Relaxed structures: Cmc21 Cs2Se3(010) on Fm-3m NiO(100)

1 cell of Cs2Se3(010) on 4 of NiO(100), with [001] along [001]; the film is strained by +4.3% and +1.6% in the plane and −2.2% along its normal. The learned potential PET-MAD placed the film on the substrate, for up to three pairs of terminations. DFT then relaxed up to 6 Å on each side of the interface, with the rest of the substrate held and the rest of the film rigid, and the same atoms of each slab alone.

The interface (16 Cs, 72 Ni, 72 O and 24 Se atoms), relaxed in r2SCAN+rVV10:
184
Lattice="5.8727 5.8625 0 -5.8727 5.8625 0 0 0 53.76" pbc="T T F"
Ni -0.003 2.907 6.921
O -1.471 4.373 6.907
O 1.465 4.373 6.907
Ni -2.939 5.839 6.919
Ni -0.003 5.839 6.919
Ni 2.934 5.839 6.919
O -4.407 7.304 6.907
O -1.471 7.304 6.907
O 1.466 7.304 6.907
O 4.402 7.304 6.907
Ni -2.939 8.77 6.921
Ni -0.003 8.77 6.921
Ni 2.934 8.77 6.921
O -1.471 10.235 6.907
O 1.465 10.235 6.907
Ni -0.003 11.701 6.919
O -0.003 2.906 9.039
Ni -1.471 4.372 9.017
Ni 1.466 4.372 9.017
O -2.939 5.838 9.036
O -0.002 5.838 9.036
O 2.934 5.838 9.036
Ni -4.407 7.304 9.017
Ni -1.471 7.304 9.017
Ni 1.465 7.304 9.017
Ni 4.402 7.304 9.017
O -2.939 8.769 9.039
O -0.003 8.769 9.039
O 2.933 8.769 9.039
Ni -1.471 10.235 9.017
Ni 1.466 10.235 9.017
O -0.002 11.7 9.036
Ni -0.001 2.906 11.121
O -1.469 4.372 11.139
O 1.467 4.372 11.139
Ni -2.938 5.838 11.12
Ni -0.001 5.838 11.12
Ni 2.935 5.838 11.12
O -4.405 7.303 11.139
O -1.469 7.303 11.139
O 1.467 7.303 11.139
O 4.404 7.303 11.139
Ni -2.937 8.769 11.121
Ni -0.001 8.769 11.121
Ni 2.935 8.769 11.121
O -1.469 10.234 11.139
O 1.467 10.234 11.139
Ni -0.001 11.7 11.12
O 0 2.906 13.23
Ni -1.468 4.371 13.23
Ni 1.468 4.371 13.23
O -2.936 5.837 13.23
O 0 5.837 13.23
O 2.936 5.837 13.23
Ni -4.404 7.303 13.23
Ni -1.468 7.303 13.23
Ni 1.468 7.303 13.23
Ni 4.404 7.303 13.23
O -2.936 8.768 13.23
O 0 8.768 13.23
O 2.936 8.768 13.23
Ni -1.468 10.234 13.23
Ni 1.468 10.234 13.23
O 0 11.699 13.23
Ni 0 2.911 15.305
O -1.468 4.376 15.305
O 1.468 4.376 15.305
Ni -2.936 5.842 15.305
Ni 0 5.842 15.305
Ni 2.936 5.842 15.305
O -4.404 7.308 15.305
O -1.468 7.308 15.305
O 1.468 7.308 15.305
O 4.404 7.308 15.305
Ni -2.936 8.773 15.305
Ni 0 8.773 15.305
Ni 2.936 8.773 15.305
O -1.468 10.239 15.305
O 1.468 10.239 15.305
Ni 0 11.704 15.305
O 0 2.916 17.379
Ni -1.468 4.381 17.379
Ni 1.468 4.381 17.379
O -2.936 5.847 17.379
O 0 5.847 17.379
O 2.936 5.847 17.379
Ni -4.404 7.313 17.379
Ni -1.468 7.313 17.379
Ni 1.468 7.313 17.379
Ni 4.404 7.313 17.379
O -2.936 8.778 17.379
O 0 8.778 17.379
O 2.936 8.778 17.379
Ni -1.468 10.244 17.379
Ni 1.468 10.244 17.379
O 0 11.71 17.379
Ni 0.001 5.852 19.449
O -4.405 7.315 19.449
Ni -0.004 11.709 19.45
Ni -0.002 2.919 19.451
O -1.47 4.382 19.453
O 1.468 4.383 19.455
Ni -2.937 5.848 19.451
Ni 2.935 5.85 19.474
O -1.471 7.317 19.455
O 1.469 7.318 19.46
O 4.401 7.317 19.458
Ni -2.936 8.783 19.454
Ni -0.001 8.781 19.473
Ni 2.934 8.779 19.467
O -1.471 10.245 19.459
O 1.468 10.243 19.457
O 0.001 2.919 21.509
Ni -1.477 4.381 21.535
Ni 1.478 4.398 21.544
O -0.009 5.844 21.499
O -2.937 5.852 21.509
Ni -4.406 7.321 21.522
Ni -1.463 7.334 21.544
O -2.945 8.777 21.532
Ni 1.464 10.23 21.548
O 0.001 11.716 21.5
O -2.93 2.929 21.569
O 2.934 5.851 21.566
Ni 1.474 7.332 21.554
Ni 4.385 7.316 21.551
O -0.01 8.788 21.566
Ni -1.478 10.247 21.552
Ni -0.007 2.94 23.527
Ni 5.834 5.829 23.496
Ni -2.938 5.863 23.527
Ni 0.026 5.903 23.494
O -1.426 1.475 23.597
O 1.467 1.468 23.59
Ni 2.942 2.949 23.571
O -4.398 4.441 23.596
O -1.457 4.41 23.605
O 1.435 4.375 23.603
O 4.393 4.387 23.594
O -1.495 7.3 23.602
O 1.457 7.318 23.563
Ni 2.916 8.773 23.699
Ni 2.932 5.864 23.78
Ni 0.002 8.79 23.778
Cs -5.149 6.579 26.312
Cs -0.658 5.203 26.358
Se 2.928 6.043 26.383
Se 0.187 8.783 26.387
Se 2.529 8.383 26.456
Se 2.706 2.705 28.386
Se 0.462 3.127 29.067
Se -2.733 6.327 29.07
Cs 0.989 6.839 29.623
Cs -0.556 11.154 29.605
Cs -2.045 3.818 31.566
Cs 2.539 2.545 31.885
Se 3.447 6.099 32.639
Se 0.224 9.274 32.646
Se -0.133 11.575 33.17
Se -0.138 5.715 33.986
Se 0.224 3.416 34.513
Se -2.433 6.104 34.513
Cs 2.544 8.405 35.271
Cs 3.829 3.823 35.587
Cs -4.981 6.749 37.181
Cs -0.397 5.476 37.501
Se 3.16 6.343 38.262
Se 0.51 9.03 38.255
Se 2.803 8.644 38.785
Se -3.074 8.646 39.602
Se 0.503 3.172 40.128
Se -2.712 6.347 40.128
Cs 5.481 5.474 40.887
Cs 0.893 6.754 41.202
Cs -2.02 3.843 42.782
Cs -3.352 8.375 43.081
Se 3.419 6.106 43.939
Se 0.243 9.281 43.945
Se 5.72 5.719 44.455
Se -0.152 5.726 45.282
Se 0.22 3.42 45.734
Se -2.459 6.087 45.742
Cs 2.686 8.537 46.526
Cs -2.198 9.527 46.664

The strained slab of Cmc21 Cs2Se3(010) alone (16 Cs and 24 Se atoms), relaxed in r2SCAN+rVV10:
40
Lattice="5.8727 5.8625 0 -5.8727 5.8625 0 0 0 33.6" pbc="T T F"
Cs -5.187 6.545 6.582
Cs -0.327 5.535 6.701
Se 3.086 6.281 7.453
Se 0.413 8.942 7.452
Se 2.722 8.588 7.917
Se 2.735 2.737 8.763
Se 0.43 3.109 9.275
Se -2.759 6.296 9.276
Cs -0.473 11.248 10.095
Cs 0.868 6.724 10.398
Cs -2.098 3.77 11.979
Cs 2.486 2.497 12.298
Se 3.394 6.051 13.052
Se 0.17 9.226 13.059
Se -0.186 11.527 13.582
Se -0.191 5.667 14.399
Se 0.171 3.368 14.925
Se -2.487 6.056 14.925
Cs 2.491 8.358 15.684
Cs 3.776 3.775 15.999
Cs 0.839 0.839 17.594
Cs -0.45 5.428 17.913
Se 3.107 6.295 18.675
Se 0.457 8.982 18.668
Se 2.75 8.596 19.198
Se -3.127 8.598 20.015
Se 0.45 3.124 20.541
Se -2.765 6.299 20.541
Cs 5.427 5.426 21.3
Cs 0.84 6.706 21.615
Cs -2.073 3.795 23.195
Cs 2.468 2.465 23.494
Se 3.366 6.058 24.351
Se 0.19 9.233 24.357
Se 5.667 5.671 24.868
Se -0.205 5.678 25.695
Se 0.167 3.372 26.147
Se -2.512 6.039 26.155
Cs 2.633 8.489 26.939
Cs 3.621 3.616 27.076
